Relaxed structures: amorphous Zr95La5 oxynitride with 20% N

A learned potential made each cell by melting and quenching, and DFT then relaxed it at 0 K.

A cell of the glass, with its volume free (La2N12O49Zr32), relaxed in r2SCAN+rVV10:
95
Lattice="10.7998 0 0 0 10.7998 0 0 0 10.7998" pbc="T T T"
Zr 8.402 8.23 0.033
O 1.404 1.589 0.105
O 4.027 6.69 0.242
O 0.734 6.525 0.328
O 6.383 8.15 0.472
Zr 5.433 10.18 0.457
O 7.658 10.375 0.493
Zr 10.101 5.165 0.906
Zr 0.223 10.794 1.012
La 6.126 3.204 1.171
O 4.782 1.077 1.402
O 3.764 8.919 1.45
O 9.706 9.12 1.431
N 6.038 5.623 1.776
O 8.313 4.248 1.889
O 9.017 6.738 1.896
O 0.062 3.652 1.991
Zr 5.159 7.416 2.155
La 2.224 2.571 2.455
O 6.046 9.867 2.462
N 1.566 0.155 2.58
N 9.908 0.869 2.552
N 7.371 1.649 2.649
O 2.705 4.874 2.634
Zr 8.199 10.485 2.63
O 1.408 7.841 2.784
Zr 9.147 2.719 3.046
Zr 2.681 9.422 3.102
Zr 10.171 7.766 3.197
Zr 7.596 5.734 3.314
Zr 5.597 0.966 3.367
O 4.552 2.801 3.417
O 6.639 7.633 3.537
O 3.928 7.607 3.827
Zr 2.28 6.172 3.947
O 0.263 5.971 4.034
O 9.5 9.466 4.041
O 4.134 10.446 4.208
O 8.784 4.267 4.525
Zr 0.14 0.302 4.581
O 8.867 6.893 4.612
O 6.822 10.588 4.721
O 6.236 5.327 4.882
O 9.541 1.793 4.998
Zr 5.611 8.838 4.962
N 1.733 1.671 5.057
O 1.84 9.53 5.069
O 6.661 2.473 5.216
Zr 4.958 3.724 5.18
O 3.002 4.639 5.412
Zr 10.044 5.817 5.902
Zr 3.181 0.303 5.998
O 1.738 6.774 6.068
Zr 8.526 3.042 6.262
O 7.143 8.162 6.27
O 0.056 4.008 6.426
O 4.567 7.485 6.409
N 4.222 2.138 6.501
Zr 1.84 3.115 6.508
N 10.569 10.112 6.505
Zr 6.285 0.936 6.586
N 5.026 10.123 6.59
Zr 6.594 6.238 6.786
Zr 1.206 8.728 6.863
Zr 8.891 9.12 7.008
O 5.069 4.858 7.081
O 10.215 7.473 7.106
N 8.24 5.026 7.164
Zr 3.254 6.028 7.224
O 8.007 0.148 7.309
N 2.628 10.037 7.702
N 6.782 2.481 7.93
O 9.298 2.436 8.13
O 2.829 4.245 8.136
O 1.474 1.824 8.154
Zr 4.673 8.956 8.176
Zr 4.743 3.133 8.444
O 5.802 7.162 8.583
O 2.652 7.425 8.635
Zr 7.937 3.943 9.133
O 8.749 9.059 9.08
O 6.124 10.364 9.216
Zr 7.945 0.636 9.368
Zr 0.027 2.356 9.449
Zr 2.54 0.339 9.479
O 4.058 1.64 9.583
N 5.932 4.274 9.782
O 9.975 4.134 9.999
O 3.878 9.578 9.964
O 9.948 0.669 10.058
O 8.101 6.21 10.248
Zr 5.935 6.19 10.397
O 7.784 2.342 10.476
O 1.394 9.581 10.548
Zr 2.338 7.724 10.679

A cell of the glass, with its volume free (LaN13O52Zr35), relaxed in r2SCAN+rVV10:
101
Lattice="10.7178 0 0 0 10.7178 0 0 0 10.7178" pbc="T T T"
N 0.729 4.813 0.027
O 8.25 0.907 0.185
O 8.8 3.798 0.348
N 3.705 5.197 0.268
N 5.405 10.325 0.421
Zr 7.237 2.592 0.463
O 0.713 7.656 0.591
O 3.426 8.008 0.674
O 5.157 2.96 0.922
O 2.756 0.079 1.007
Zr 1.978 5.976 1.155
O 0.181 10.234 1.168
Zr 10.663 3.504 1.34
Zr 8.012 5.585 1.304
O 7.542 8.854 1.275
Zr 9.501 8.591 1.419
Zr 3.465 1.885 1.54
Zr 1.982 9.085 1.7
Zr 5.453 8.78 1.772
Zr 4.933 5.012 1.962
O 6.198 6.681 2.046
O 1.513 2.256 2.295
O 6.876 4.087 2.407
O 9.216 2.1 2.556
O 8.975 6.973 2.582
O 9.404 4.577 2.668
O 1.175 4.782 2.707
Zr 10.558 0.681 2.849
O 3.405 6.158 2.778
O 4.169 0.858 3.132
O 3.849 3.497 3.147
O 3.608 8.882 3.091
O 0.848 7.648 3.179
N 9.327 9.817 3.347
O 6.795 1.63 3.464
O 6.351 9.463 3.498
O 1.428 10.151 3.523
Zr 8.068 3.329 3.904
Zr 10.474 5.914 3.879
Zr 1.808 3.34 4.259
Zr 5.077 2.31 4.443
La 7.394 7.452 4.405
Zr 7.66 0.019 4.469
Zr 3.537 7.25 4.526
O 0.367 1.879 4.61
Zr 3.1 10.565 4.636
O 5.379 6.441 4.656
O 8.569 5.143 4.91
Zr 0.249 8.915 4.963
N 6.341 3.665 5.33
O 9.741 7.323 5.313
N 3.121 2.014 5.379
N 0.64 4.724 5.428
O 8.436 1.944 5.591
O 1.81 7.52 5.732
N 3.972 9.072 5.722
O 3.499 5.42 5.831
O 9.584 10.291 5.796
O 7.328 9.274 5.931
O 5.988 0.91 5.958
O 1.5 10.31 6.044
Zr 5.478 5.309 6.443
Zr 10.329 1.429 6.516
Zr 9.266 5.217 6.812
O 6.346 7.06 7.04
Zr 5.445 9.674 7.022
Zr 6.911 2.555 7.132
Zr 1.899 5.652 7.05
Zr 3.09 2.171 7.45
O 4.939 3.268 7.49
O 9.684 3.253 7.503
O 0.089 8.548 7.539
Zr 2.281 8.929 7.534
Zr 8.847 9.233 7.503
O 7.412 4.649 7.586
O 4.223 0.544 7.856
O 1.099 1.746 7.901
O 8.776 7.035 7.936
O 9.471 0.448 8.13
N 2.444 4.025 8.249
O 0.067 5.494 8.154
O 7.059 9.898 8.343
N 4.197 8.884 8.541
O 4.996 5.61 8.561
N 2.121 7.075 8.63
Zr 0.56 3.562 8.998
Zr 7.073 6.375 9.017
O 6.571 2.494 9.258
Zr 10.646 7.334 9.303
N 1.747 10.007 9.286
Zr 4.684 3.793 9.65
Zr 4.016 7.132 9.593
Zr 0.006 0.157 9.775
Zr 3.732 10.56 9.798
N 9.416 9.104 9.887
O 3.507 2.012 9.965
O 6.077 7.691 10.08
Zr 7.293 9.993 10.325
O 0.218 2.112 10.494
O 8.824 6.55 10.473
O 6.502 4.9 10.593

A cell of the glass, with its volume free (La2N12O49Zr32), relaxed in r2SCAN+rVV10:
95
Lattice="10.5984 0 0 0 10.5984 0 0 0 10.5984" pbc="T T T"
Zr 7.988 3.951 0.117
O 7.427 0.335 0.309
O 4.603 1.129 0.414
O 3.162 8.447 0.439
O 0.51 7.448 0.59
O 8.351 7.816 0.645
Zr 1.701 5.452 0.787
O 6.238 4.946 0.918
O 9.369 5.331 0.873
O 3.372 3.933 1.019
Zr 9.242 0.923 1.186
O 5.764 9.021 1.232
O 0.852 3.676 1.458
Zr 6.635 7.008 1.599
Zr 2.213 2.145 1.686
O 2.295 10.501 1.749
Zr 5.922 0.527 1.785
O 8.626 2.908 1.75
O 0.338 1.325 2.231
Zr 9.703 7.44 2.273
O 9.572 9.616 2.264
O 4.732 6.846 2.395
Zr 3.879 8.702 2.385
O 5.878 2.388 2.732
O 0.565 5.935 2.703
Zr 9.669 4.313 2.807
O 1.894 8.283 2.775
O 7.724 0.71 2.919
N 8.232 6.002 2.982
La 4.651 4.343 3.068
Zr 0.825 10.093 3.253
O 4.619 10.418 3.283
O 7.193 8.293 3.364
N 2.8 2.505 3.612
Zr 1.549 6.957 4.236
Zr 8.427 9.754 4.151
O 2.881 5.354 4.319
N 10.176 8.121 4.314
O 8.424 3.507 4.379
Zr 6.966 2.151 4.453
O 9.962 0.482 4.554
O 0.174 4.081 4.614
Zr 7.449 6.771 4.849
Zr 3.521 0.967 4.881
O 5.862 5.452 4.867
O 3.418 7.875 4.926
N 1.946 10.236 4.925
O 5.063 2.597 5.235
O 7.046 0.373 5.384
Zr 2.025 3.709 5.387
O 8.185 8.787 5.945
Zr 4.402 6.423 6.04
Zr 0.428 0.786 6.204
Zr 9.343 4.009 6.197
O 1.235 7.065 6.215
N 2.213 1.906 6.426
N 8.688 6.041 6.375
O 4.28 10.166 6.376
N 6.085 7.571 6.566
O 7.296 3.171 6.713
O 3.348 4.652 6.726
Zr 9.903 7.886 6.673
Zr 2.566 9.013 6.673
Zr 6.272 9.706 6.879
O 0.724 4.416 7.052
O 0.516 9.622 7.134
N 9.713 2.134 7.21
Zr 5.185 3.309 7.185
N 3.391 7.364 7.664
O 5.717 1.344 7.766
Zr 1.864 5.901 8.035
Zr 7.096 6.317 7.992
N 5.454 5.147 8.114
O 7.866 10.392 8.184
Zr 7.858 1.8 8.276
O 0.426 7.34 8.432
O 8.495 7.855 8.585
O 2.8 9.746 8.761
O 3.92 2.919 8.858
N 5.485 9.572 8.935
La 0.718 2.776 8.969
O 8.487 5.098 9.039
Zr 4.179 0.789 9.107
Zr 4.272 7.93 9.43
O 6.55 3.092 9.538
N 0.826 5.076 9.668
Zr 9.763 6.627 9.841
O 9.112 2.308 9.922
O 3.334 5.924 9.933
O 6.2 7.176 9.926
Zr 7.312 9.185 9.852
Zr 4.789 4.393 10.009
O 2.122 1.234 10.114
O 10.301 10.4 10.397
Zr 1.584 9.834 10.48

A cell of the glass, with its volume free (La2N14O52Zr35), relaxed in r2SCAN+rVV10:
103
Lattice="11.35 0 0 0 11.35 0 0 0 11.35" pbc="T T T"
Zr 5.378 9.275 0.046
O 4.662 4.411 0.233
N 1.443 3.536 0.62
Zr 3.448 2.924 0.763
O 1.601 7.904 0.754
Zr 6.356 1.117 1.098
O 7.08 3.045 1.338
Zr 5.162 6.166 1.293
O 0.079 5.544 1.51
O 8.794 7.455 1.468
O 5.86 10.454 1.579
O 4.244 1.368 1.769
Zr 11.23 2.355 1.807
Zr 10.888 7.516 1.769
O 11.197 9.557 1.818
O 4.826 8.114 1.85
O 3.311 5.921 2.096
O 1.283 1.008 2.292
Zr 2.891 8.062 2.557
O 10.077 0.981 2.716
O 7.319 0.675 2.814
O 6.552 5.812 2.824
Zr 1.555 4.902 2.872
O 2.313 10.01 3
O 3.011 3.299 3.113
O 1.155 7.057 3.17
N 11.33 3.646 3.422
Zr 0.055 10.796 3.417
Zr 2.966 1.167 3.516
Zr 8.078 7.284 3.464
O 10.103 7.305 3.746
Zr 6.258 10.422 3.682
Zr 8.628 1.169 4.271
N 7.32 8.853 4.309
O 8.42 3.311 4.364
Zr 6.712 4.531 4.428
N 4.399 11.158 4.46
O 9.759 10.733 4.591
N 3.41 8.036 4.669
O 1.337 0.403 4.843
N 5.543 2.964 4.868
O 2.061 5.318 4.884
Zr 0.464 7.213 5.113
O 0.743 9.23 5.078
Zr 2.772 9.895 5.115
Zr 10.321 3.702 5.195
Zr 3.632 3.877 5.226
O 7.958 6.026 5.217
O 4.999 5.494 5.32
N 7.096 0.227 5.385
O 3.224 1.936 5.5
Zr 5.303 1.194 5.814
O 10.053 1.748 5.756
O 10.9 5.556 5.982
Zr 3.681 6.803 6.307
O 0.65 3.232 6.389
La 8.71 9.985 6.493
Zr 0.486 1.124 6.668
N 10.248 8.017 6.729
Zr 9.056 6.379 6.917
N 1.66 7.068 7.027
O 2.435 10.202 7.091
O 9.189 4.279 7.222
N 3.218 4.554 7.29
O 10.91 10.785 7.333
Zr 1.17 4.958 7.35
Zr 0.604 9.039 7.501
O 5.141 1.149 7.853
N 4.497 7.574 8.094
O 1.718 1.47 8.218
O 8.212 11.247 8.548
O 10.558 1.758 8.725
N 8.09 6.807 8.663
Zr 9.591 3.585 8.989
La 3.285 11.288 9.039
O 5.791 4.794 9.134
Zr 6.6 0.912 9.24
N 0.296 4.301 9.241
Zr 3.874 4.32 9.198
Zr 6.106 6.87 9.239
O 7.869 2.584 9.444
N 1.29 8.913 9.402
Zr 2.989 7.758 9.585
O 2.527 5.755 9.921
Zr 0.949 2.217 9.986
Zr 9.512 0.409 10.088
O 3.1 2.655 10.05
O 5.467 10.837 10.079
O 8.939 4.738 10.573
O 6.988 8.339 10.566
O 10.485 10.206 10.627
O 5.624 2.142 10.705
O 1.608 0.391 10.756
Zr 8.639 6.854 10.779
O 4.654 7.205 10.814
O 3.389 9.478 10.796
Zr 6.932 3.852 10.913
Zr 0.743 5.436 10.939
O 10.664 6.989 10.929
O 7.794 0.503 11.142
O 10.519 1.996 11.201
Zr 1.026 9.802 11.229
O 6.832 5.89 11.332

A cell of the glass, with its volume free (La2N12O51Zr33), relaxed in r2SCAN+rVV10:
98
Lattice="10.8305 0 0 0 10.8305 0 0 0 10.8305" pbc="T T T"
Zr 3.352 4.012 0.136
Zr 0.758 6.065 0.099
O 6.134 1.326 0.223
O 3.431 1.906 0.242
O 9.734 5.125 0.154
Zr 6.917 5.693 0.306
O 5.518 3.957 0.489
O 9.786 10.29 0.572
O 1.453 0.258 0.692
O 8.589 2.077 0.863
Zr 3.757 7.601 0.926
N 1.754 8.023 1.089
Zr 10.433 1.283 1.221
Zr 5.904 10.345 1.266
O 7.787 4.337 1.729
La 8.889 8.463 1.731
O 0.982 2.619 1.783
Zr 6.681 2.636 1.889
O 6.992 7.074 1.863
Zr 2.781 1.455 2.062
O 0.866 5.575 2.165
O 3.286 3.631 2.327
O 7.479 10.547 2.463
O 4.749 0.851 2.59
O 3.696 6.482 2.599
O 5.052 8.893 2.617
O 2.462 10.413 2.943
O 10.185 0.606 3.204
Zr 1.063 3.891 3.381
Zr 1.718 7.063 3.402
O 0.152 8.506 3.498
O 7.664 2.061 3.643
N 6.028 3.865 3.639
Zr 4.224 4.834 3.751
Zr 6.432 7.699 3.818
O 10.064 3.678 3.918
Zr 8.234 4.46 3.925
O 8.252 6.463 4.104
Zr 0.828 10.344 4.149
Zr 8.413 0.197 4.243
O 1.947 2.059 4.155
O 8.142 8.91 4.179
Zr 4.116 10.128 4.189
O 2.283 5.224 4.443
O 2.99 8.209 4.717
O 5.247 6.413 4.846
O 0.23 6.397 4.966
Zr 9.597 7.822 5.305
N 5.626 9.096 5.3
Zr 6.13 2.669 5.362
N 4.674 0.903 5.512
O 10.03 10.067 5.524
O 4.106 3.582 5.572
N 2.062 10.592 5.759
N 7.958 3.882 5.928
N 7.544 0.951 6.036
Zr 2.813 1.684 5.971
Zr 4.37 7.726 6.305
Zr 1.006 6.048 6.841
Zr 6.033 10.55 6.84
N 8.735 6.803 6.874
O 0.255 8.146 6.889
Zr 8.821 2.321 7.039
O 10.638 1.468 7.083
O 1.787 4.079 7.088
O 2.916 6.468 7.11
Zr 0.548 10.255 7.33
O 5.942 3.613 7.375
Zr 4.048 4.644 7.376
O 5.51 6.282 7.484
Zr 7.373 5.454 7.624
O 4.764 9.014 7.903
O 2.174 1.391 7.964
O 7.349 9.668 8.212
O 5.328 1.001 8.328
O 9.867 3.8 8.253
Zr 0.921 2.894 8.569
Zr 9.572 7.644 8.639
O 0.38 6.324 8.764
O 7.969 1.82 8.855
O 1.793 9.565 8.919
N 9.983 9.721 8.854
N 3.983 3.611 9.05
Zr 5.854 2.703 9.349
N 7.7 6.811 9.396
Zr 6.195 8.317 9.411
La 3.509 0.162 9.469
O 7.337 4.245 9.511
Zr 8.425 10.728 9.702
O 10.535 1.9 10.025
Zr 9.134 3.469 10.2
O 1.371 4.039 10.19
O 5.309 6.771 10.57
Zr 0.736 9.385 10.636
O 10.242 7.707 10.737
O 2.884 5.973 10.779
O 4.552 9.32 10.79
N 7.276 9.411 10.815

A cell of the glass, with its volume free (LaN13O52Zr35), relaxed in r2SCAN+rVV10:
101
Lattice="10.9647 0 0 0 10.9647 0 0 0 10.9647" pbc="T T T"
N 9.904 3.812 0.226
O 6.846 3.413 0.277
N 4.509 5.222 0.344
Zr 0.049 10.821 0.623
Zr 7.738 9.935 0.656
O 1.893 4.428 0.775
Zr 8.384 2.025 0.863
N 3.525 7.851 0.868
N 7.199 6.064 1.007
N 6.174 8.661 1.14
O 0.737 6.833 1.26
Zr 0.611 2.923 1.667
Zr 3.023 6.034 1.688
N 9.354 9.315 1.732
Zr 4.43 9.615 1.711
O 10.199 1.416 1.789
Zr 6.108 4.503 1.832
O 7.69 0.452 2.118
O 1.068 9.885 2.167
O 8.05 3.368 2.449
Zr 10.814 8.173 2.505
O 4.271 0.454 2.623
O 1.733 1.61 2.77
Zr 6.713 7.368 2.911
N 4.808 6.172 2.989
N 0.092 4.233 3.156
O 5.364 3.154 3.262
O 9.38 6.73 3.422
O 2.031 6.822 3.428
O 3.014 4.134 3.539
Zr 3.59 2.021 3.568
Zr 9.078 4.636 3.559
N 5.261 8.774 3.68
Zr 8.708 10.544 3.706
O 6.987 5.372 3.847
Zr 0.957 10.882 4.11
N 10.456 9.223 4.298
Zr 1.423 5.099 4.434
Zr 3.628 7.72 4.365
N 10.061 0.919 4.51
O 7.793 8.598 4.458
O 2.533 9.459 4.527
Zr 5.005 4.723 4.621
O 7.054 0.201 4.891
O 2.479 1.165 5.212
Zr 9.608 7.705 5.31
O 9.365 4.029 5.465
O 0.291 6.526 5.486
O 4.438 2.738 5.61
O 3.717 6.047 5.601
Zr 6.152 9.331 5.656
Zr 6.034 1.503 6.076
Zr 9.801 1.969 6.168
O 1.807 4.274 6.217
O 0.862 10.454 6.199
O 4.816 10.87 6.231
O 4.213 8.408 6.274
O 5.976 5.053 6.411
O 7.773 2.454 6.464
Zr 2.91 10.075 6.486
Zr 2.479 2.479 6.842
O 8.754 6.356 6.83
O 6.509 7.651 6.805
Zr 7.866 4.5 6.985
O 7.547 9.856 7.24
O 0.469 2.488 7.278
Zr 4.788 6.61 7.374
O 10.001 8.456 7.419
La 0.268 5.767 7.66
O 2.091 8.849 7.91
O 2.383 0.549 8.007
N 9.823 0.684 7.994
Zr 0.2 10.009 7.997
O 6.177 1.214 8.099
Zr 8.015 7.955 8.146
O 9.445 4.169 8.281
O 3.746 5.312 8.416
O 3.637 2.67 8.533
Zr 7.967 0.258 8.81
O 6.759 4.067 8.758
O 4.432 7.822 9.145
O 6.871 6.577 9.232
Zr 10.465 2.561 9.275
O 1.034 4.154 9.301
O 8.385 2.272 9.65
Zr 5.901 2.441 9.691
O 1.62 6.629 9.69
O 7.947 9.281 9.68
O 9.606 6.352 9.779
Zr 2.862 1.038 9.944
Zr 3.121 4.252 9.931
Zr 2.584 8.398 9.935
O 0.788 9.653 10.035
Zr 8.074 4.969 10.212
O 6.703 0.725 10.647
N 1.018 1.575 10.637
O 9.256 0.24 10.68
O 4.108 2.451 10.836
Zr 0.191 5.553 10.833
Zr 5.498 7.036 10.823
O 3.507 10.308 10.779
